Relaxed structures from a DFT study of these cases:
- dimethylbis(methylcyclopentadienyl)hafnium adsorbed on a full inhibitor layer of bis(dimethylamino)dimethylsilane (bound by SiMe2(NMe2)2 + H* → SiC4H12N* + C2H7N; 1.7 per nm²) on amorphous HfO2 with 6.7 OH per nm²
- the reaction O-H* + Hf(MeCp)2Me2 → O-Hf(MeCp)2Me* + CH4 (Hf(MeCp)2Me2 = dimethylbis(methylcyclopentadienyl)hafnium) at a full inhibitor layer of bis(dimethylamino)dimethylsilane (bound by SiMe2(NMe2)2 + H* → SiC4H12N* + C2H7N; 1.7 per nm²) on amorphous HfO2 with 6.7 OH per nm²
- the reaction O-H* + Hf(MeCp)2Me2 → O-Hf(MeCp)Me2* + MeCpH (Hf(MeCp)2Me2 = dimethylbis(methylcyclopentadienyl)hafnium) at a full inhibitor layer of bis(dimethylamino)dimethylsilane (bound by SiMe2(NMe2)2 + H* → SiC4H12N* + C2H7N; 1.7 per nm²) on amorphous HfO2 with 6.7 OH per nm²
- the reaction O-[C4H12NSi]* + Hf(MeCp)2Me2 → O-Hf(MeCp)2Me* + [C4H12NSi]Me (Hf(MeCp)2Me2 = dimethylbis(methylcyclopentadienyl)hafnium) at a full inhibitor layer of bis(dimethylamino)dimethylsilane (bound by SiMe2(NMe2)2 + H* → SiC4H12N* + C2H7N; 1.7 per nm²) on amorphous HfO2 with 6.7 OH per nm²
- dimethylbis(methylcyclopentadienyl)hafnium adsorbed on a full inhibitor layer of bis(dimethylamino)dimethylsilane (bound by SiMe2(NMe2)2 + H* → SiC4H12N* + C2H7N; 1.7 per nm²), less one molecule per cell, on amorphous HfO2 with 6.7 OH per nm²
- the reaction O-H* + Hf(MeCp)2Me2 → O-Hf(MeCp)2Me* + CH4 (Hf(MeCp)2Me2 = dimethylbis(methylcyclopentadienyl)hafnium) at a full inhibitor layer of bis(dimethylamino)dimethylsilane (bound by SiMe2(NMe2)2 + H* → SiC4H12N* + C2H7N; 1.7 per nm²), less one molecule per cell, on amorphous HfO2 with 6.7 OH per nm²
- the reaction O-H* + Hf(MeCp)2Me2 → O-Hf(MeCp)Me2* + MeCpH (Hf(MeCp)2Me2 = dimethylbis(methylcyclopentadienyl)hafnium) at a full inhibitor layer of bis(dimethylamino)dimethylsilane (bound by SiMe2(NMe2)2 + H* → SiC4H12N* + C2H7N; 1.7 per nm²), less one molecule per cell, on amorphous HfO2 with 6.7 OH per nm²
- the reaction O-[C4H12NSi]* + Hf(MeCp)2Me2 → O-Hf(MeCp)2Me* + [C4H12NSi]Me (Hf(MeCp)2Me2 = dimethylbis(methylcyclopentadienyl)hafnium) at a full inhibitor layer of bis(dimethylamino)dimethylsilane (bound by SiMe2(NMe2)2 + H* → SiC4H12N* + C2H7N; 1.7 per nm²), less one molecule per cell, on amorphous HfO2 with 6.7 OH per nm²

They can include metastable forms and reference structures, such as a clean host or a free molecule. Learned potentials proposed many of the starting structures, and made any amorphous part.

A slab (C13H30Hf29O63), relaxed in r2SCAN+rVV10 with the first 49 atoms held:
135
Lattice="11.0452 0 0 -0.3012 10.8186 0 0 0 30" pbc="T T F"
H 3.936 6.808 6
O 4.147 7.473 6.655
H 0.503 1.544 7.021
H 2.618 3.776 7.005
O 1.034 0.885 7.479
O 1.971 3.436 7.627
H 6.892 8.544 7.691
O 1.544 9.102 7.87
O 9.528 8.735 8.066
Hf 3.057 7.979 8.209
H 4.377 10.627 8.22
O 2.018 6.307 8.3
O 4.565 9.685 8.312
O 6.901 8.257 8.61
Hf -0.088 9.996 8.559
O 10.165 4.413 8.75
Hf 2.333 1.742 8.914
O 4.261 1.958 8.916
Hf 1.026 4.792 8.981
H 6.879 6.044 8.958
O 9.872 0.572 9.287
O 6.962 5.309 9.578
O 7.571 2.533 9.751
Hf 8.725 8.243 9.782
O 1.72 0.124 9.932
Hf 5.617 9.168 10.042
O 1.548 3.061 10.13
Hf 8.717 4.309 10.109
O 3.958 7.954 10.117
Hf 5.618 2.347 10.356
O 9.403 6.454 10.389
O 10.53 9.066 10.431
O 5.564 0.263 10.567
Hf 8.797 1.012 10.78
O 7.66 9.826 10.836
O 0.983 5.385 10.872
O 5.046 4.194 10.951
O 6.887 7.56 10.973
O 9.74 2.813 11.216
Hf 6.206 5.764 11.69
O 1.466 8.172 11.661
Hf 0.733 10.249 11.7
Hf -0.152 6.857 11.828
Hf 0.517 3.438 11.92
O 7.726 4.499 11.956
O 4.279 2.079 12.061
O 6.846 1.814 12.203
Hf 3.387 7.977 12.179
O 5.192 9.052 12.168
O 9.965 0.171 12.26
O 0.995 1.487 12.346
O 4.181 6.119 12.343
O 2.791 10.185 12.549
Hf 5.153 0.296 12.631
O 10.289 5.042 12.595
Hf 7.386 8.703 12.74
Hf 4.046 3.97 12.813
O 9.41 8.1 12.79
O 2.084 3.972 13.152
O 6.748 6.893 13.467
O 6.697 10.467 13.48
Hf 7.488 3.142 13.594
O 5.804 4.294 13.623
O 0.447 9.909 13.73
O 0.384 6.874 13.921
Hf 10.786 1.066 13.99
O -0.062 3.156 14.199
O 3.003 8.115 14.245
O 8.861 1.738 14.27
O 4.461 0.082 14.534
Hf 10.23 5.151 14.58
Hf 10.149 8.609 14.749
O 8.289 4.703 14.816
O 7.945 8.773 14.83
Hf 2.246 10.083 14.764
O 3.88 2.814 14.994
H 5.797 4.879 14.98
Hf 7.903 0.145 15.136
O 1.555 1.23 15.08
O 6.552 1.89 15.055
Hf 1.874 3.326 15.114
O 3.232 5.257 15.096
Hf 7.437 6.699 15.363
Hf 1.904 6.811 15.365
O 9.62 10.53 15.396
O 9.47 6.846 15.617
O 0.754 5.024 15.815
O 5.888 5.335 15.895
O 0.99 8.638 15.864
Hf 4.884 1.399 15.994
O 3.104 10.748 16.701
O 6.227 10.792 16.707
Hf 4.182 4.828 16.893
O 6.672 7.696 16.928
H 6.103 9.879 17.017
O 2.457 3.533 17.184
O 2.829 6.512 17.229
H 2.8 0.03 17.441
O 5.058 2.913 17.5
H 1.743 4.026 17.608
H 6.163 7.164 17.553
H 5.842 3.035 18.043
H 2.911 7.013 18.043
H 4.467 8.513 18.155
O 4.873 5.586 18.594
H 7.833 6.808 19.15
C 4.632 8.518 19.223
H 6.795 8.989 19.364
H 3.407 3.129 19.518
H 7.858 5.213 19.909
C 5.861 8.775 19.862
C 7.54 6.252 20.047
H 2.211 4.275 20.139
H 2.622 8.018 20.074
C 3.671 8.237 20.225
Hf 5.304 6.329 20.338
C 3.004 3.58 20.424
H 5.915 3.192 20.614
H 8.127 6.652 20.881
H 2.54 2.784 21.015
C 5.442 3.944 21.23
C 4.065 4.261 21.218
C 5.664 8.708 21.269
C 4.309 8.384 21.483
C 3.875 5.323 22.134
H 7.649 8.553 22.086
C 6.092 4.774 22.176
C 6.685 9.006 22.318
H 7.145 4.768 22.406
H 2.927 5.793 22.355
H 3.842 8.252 22.447
H 6.844 10.085 22.401
C 5.122 5.621 22.744
H 6.365 8.648 23.298
H 5.301 6.378 23.492

A molecule (C5H15NSi), relaxed in r2SCAN+rVV10:
22
C5H15NSi
Si -0.304 0.496 0.276
C -1.987 -0.294 0.528
H -2.41 -0.637 -0.419
H -1.924 -1.16 1.193
H -2.699 0.407 0.972
C 0.356 1.033 1.94
H 1.361 1.448 1.85
H 0.393 0.215 2.661
H -0.29 1.805 2.366
C 0.836 -0.84 -1.872
N 0.835 -0.597 -0.443
C 1.254 -1.77 0.298
H 0.575 0.067 -2.417
H 0.133 -1.634 -2.171
H 1.834 -1.15 -2.202
H 0.592 -2.637 0.132
H 1.276 -1.564 1.368
H 2.265 -2.072 -0.002
C -0.49 1.979 -0.845
H -1.076 2.75 -0.338
H -1.009 1.74 -1.774
H 0.479 2.413 -1.1
